Relaxed surfaces of Os2CoP2As4 (P-1)

Miller indices refer to the conventional cell with roughly a = 6.0 Å, b = 6.0 Å, c = 9.1 Å, alpha = 89.9°, beta = 120.2°, gamma = 89.9°. A slab's termination, or an adsorbate's site, needn't be the most stable one. Unless it was free, the lattice is the bulk crystal's, which may come from another functional.

A (001) slab (16 As, 4 Co, 8 Os and 8 P atoms), relaxed in r2SCAN:
36
Lattice="5.996 0 0 0.0118 6.001 0 0 0 28.5687" pbc="T T F"
As 3.922 0.749 7.281
As 5.276 3.631 7.465
Os 3.158 4.599 7.919
Co 5.94 1.562 8.007
As 2.181 2.36 8.03
As 0.887 5.437 8.061
P 5.223 2.234 9.958
P 3.785 5.262 9.968
Os 2.978 2.947 10.359
Os 0.033 5.989 10.351
P 2.229 0.761 10.795
P 0.746 3.751 10.781
As 5.239 0.725 12.544
As 3.85 3.759 12.483
Co 0.023 4.546 12.768
Os 2.995 1.509 12.977
As 2.157 5.253 13.369
As 0.756 2.408 13.523
As 5.248 5.026 15.045
As 3.847 2.181 15.2
Os 3.009 5.925 15.592
Co 5.981 2.888 15.801
As 0.753 0.708 16.025
As 2.154 3.675 16.086
P 3.763 0.672 17.774
P 5.258 3.683 17.788
Os 5.971 1.446 18.217
Os 3.026 4.487 18.21
P 2.219 2.172 18.6
P 0.781 5.201 18.611
As 5.117 1.997 20.508
As 3.823 5.074 20.539
Os 2.847 2.835 20.65
Co 0.064 5.872 20.562
As 0.728 3.803 21.104
As 2.071 0.685 21.288

A (20-3) slab (32 As, 8 Co, 16 Os and 16 P atoms), relaxed in r2SCAN:
72
Lattice="5.996 0 0 -0.0045 18.0442 0 0 0 23.304" pbc="T T F"
As 3.931 6.883 7.128
As 3.837 12.854 7.178
As 5.284 3.947 7.302
As 5.23 15.838 7.429
P 3.842 0.75 7.631
P 5.233 9.81 7.552
Co 5.91 11.849 7.724
Os 3.154 2.951 7.842
Co 0.008 6.131 7.794
As 2.224 5.255 7.89
Os 3.124 8.992 7.856
Os 3.064 15.01 7.919
As 0.881 2.194 8.008
P 0.831 8.211 8.016
As 2.157 11.232 7.959
Os 5.94 18.006 8.025
As 0.79 14.068 8.128
P 2.239 17.209 8.159
As 5.19 5.352 9.753
P 3.778 8.329 9.904
As 5.209 11.546 9.869
As 3.853 2.299 9.991
As 3.875 14.358 10.005
P 5.237 17.348 10.077
Os 2.964 4.633 10.238
Os 0.014 7.587 10.272
Os 2.987 10.616 10.316
Co 0.003 1.486 10.47
Co 0.032 13.716 10.522
Os 2.992 16.6 10.49
As 0.761 3.724 10.702
P 2.243 6.83 10.695
As 0.762 9.837 10.759
As 2.165 12.844 10.839
As 2.16 0.76 10.87
P 0.753 15.813 10.894
As 3.851 3.839 12.434
P 5.254 6.83 12.41
As 3.842 9.799 12.465
As 5.245 12.806 12.545
As 5.25 0.874 12.602
P 3.764 15.813 12.609
Co 0.013 3.113 12.834
Os 3.015 6.042 12.814
Co 5.975 8.926 12.782
Os 3.02 12.027 12.988
Os -0.003 15.056 13.032
Os 3.043 18.01 13.066
P 0.77 5.294 13.227
As 2.159 2.3 13.313
As 2.132 8.284 13.299
As 0.798 11.097 13.435
P 2.229 14.313 13.4
As 0.817 17.291 13.551
P 3.768 5.433 15.145
As 5.217 8.575 15.176
As 5.13 2.405 15.296
Os 0.068 4.637 15.279
As 3.85 11.411 15.345
P 5.176 14.432 15.288
Os 2.943 7.633 15.385
Os 2.883 13.651 15.448
As 3.783 17.388 15.414
Os 2.857 1.647 15.462
Co 0.003 16.511 15.51
Co 0.097 10.794 15.58
P 2.169 3.849 15.673
P 0.774 12.833 15.752
As 0.777 6.805 15.875
As 0.727 0.652 16.002
As 2.17 9.789 16.126
As 2.076 15.759 16.176
